Relaxed structures: Ca3GaO

In Ca3GaO, every Ca atom was replaced by Sr or Ba. Each began in the structure of Ca3GaO, and the atoms and the lattice relaxed within its symmetry.

Ca3GaO (Pm-3m), relaxed in optB88-vdW (VASP):
{"group": "Pm-3m", "cell": {"a": 4.759}, "sites": [["Ca", "3c", 0, 0.5, 0.5], ["Ga", "1a", 0, 0, 0], ["O", "1b", 0.5, 0.5, 0.5]]}

Ca3GaO (Pm-3m), relaxed in OFR2 (VASP):
{"group": "Pm-3m", "cell": {"a": 4.74}, "sites": [["Ca", "3c", 0, 0.5, 0.5], ["Ga", "1a", 0, 0, 0], ["O", "1b", 0.5, 0.5, 0.5]]}

Ca3GaO (Pm-3m), relaxed in TPSS (VASP):
{"group": "Pm-3m", "cell": {"a": 4.799}, "sites": [["Ca", "3c", 0, 0.5, 0.5], ["Ga", "1a", 0, 0, 0], ["O", "1b", 0.5, 0.5, 0.5]]}

Sr3GaO (Pm-3m), unstable to distortion according to a learned potential, relaxed in optB88-vdW (VASP):
{"group": "Pm-3m", "cell": {"a": 5.115}, "sites": [["Ga", "1a", 0, 0, 0], ["O", "1b", 0.5, 0.5, 0.5], ["Sr", "3c", 0, 0.5, 0.5]]}

Sr3GaO (Pm-3m), unstable to distortion according to a learned potential, relaxed in TPSS (VASP):
{"group": "Pm-3m", "cell": {"a": 5.143}, "sites": [["Ga", "1a", 0, 0, 0], ["O", "1b", 0.5, 0.5, 0.5], ["Sr", "3c", 0, 0.5, 0.5]]}

Ba3GaO (Pm-3m), unstable to distortion according to a learned potential, relaxed in optB88-vdW (VASP):
{"group": "Pm-3m", "cell": {"a": 5.408}, "sites": [["Ba", "3c", 0, 0.5, 0.5], ["Ga", "1a", 0, 0, 0], ["O", "1b", 0.5, 0.5, 0.5]]}

Ba3GaO (Pm-3m), unstable to distortion according to a learned potential, relaxed in OFR2 (VASP):
{"group": "Pm-3m", "cell": {"a": 5.36}, "sites": [["Ba", "3c", 0, 0.5, 0.5], ["Ga", "1a", 0, 0, 0], ["O", "1b", 0.5, 0.5, 0.5]]}

Ba3GaO (Pm-3m), unstable to distortion according to a learned potential, relaxed in TPSS (VASP):
{"group": "Pm-3m", "cell": {"a": 5.418}, "sites": [["Ba", "3c", 0, 0.5, 0.5], ["Ga", "1a", 0, 0, 0], ["O", "1b", 0.5, 0.5, 0.5]]}

Ba3GaO (Pm-3m), held on the lattice of Ca3GaO, relaxed in r2SCAN (our DFT code):
{"group": "Pm-3m", "cell": {"a": 4.774}, "sites": [["Ba", "3c", 0, 0.5, 0.5], ["Ga", "1a", 0, 0, 0], ["O", "1b", 0.5, 0.5, 0.5]]}

Ba3GaO (Pm-3m), held on the lattice of Ca3GaO, relaxed in PBEsol (our DFT code):
{"group": "Pm-3m", "cell": {"a": 4.738}, "sites": [["Ba", "3c", 0, 0.5, 0.5], ["Ga", "1a", 0, 0, 0], ["O", "1b", 0.5, 0.5, 0.5]]}

Ba3GaO (Pm-3m), held on the lattice of Ca3GaO, relaxed in optB88-vdW (VASP):
{"group": "Pm-3m", "cell": {"a": 4.759}, "sites": [["Ba", "3c", 0, 0.5, 0.5], ["Ga", "1a", 0, 0, 0], ["O", "1b", 0.5, 0.5, 0.5]]}

Ba3GaO (Pm-3m), held on the lattice of Ca3GaO, relaxed in OFR2 (VASP):
{"group": "Pm-3m", "cell": {"a": 4.74}, "sites": [["Ba", "3c", 0, 0.5, 0.5], ["Ga", "1a", 0, 0, 0], ["O", "1b", 0.5, 0.5, 0.5]]}

Ba3GaO (Pm-3m), held on the lattice of Ca3GaO, relaxed in TPSS (VASP):
{"group": "Pm-3m", "cell": {"a": 4.799}, "sites": [["Ba", "3c", 0, 0.5, 0.5], ["Ga", "1a", 0, 0, 0], ["O", "1b", 0.5, 0.5, 0.5]]}

Ba3GaO (Pm-3m), held on the lattice of Ca3GaO, relaxed in HSE06 (our DFT code):
{"group": "Pm-3m", "cell": {"a": 4.797}, "sites": [["Ba", "3c", 0, 0.5, 0.5], ["Ga", "1a", 0, 0, 0], ["O", "1b", 0.5, 0.5, 0.5]]}
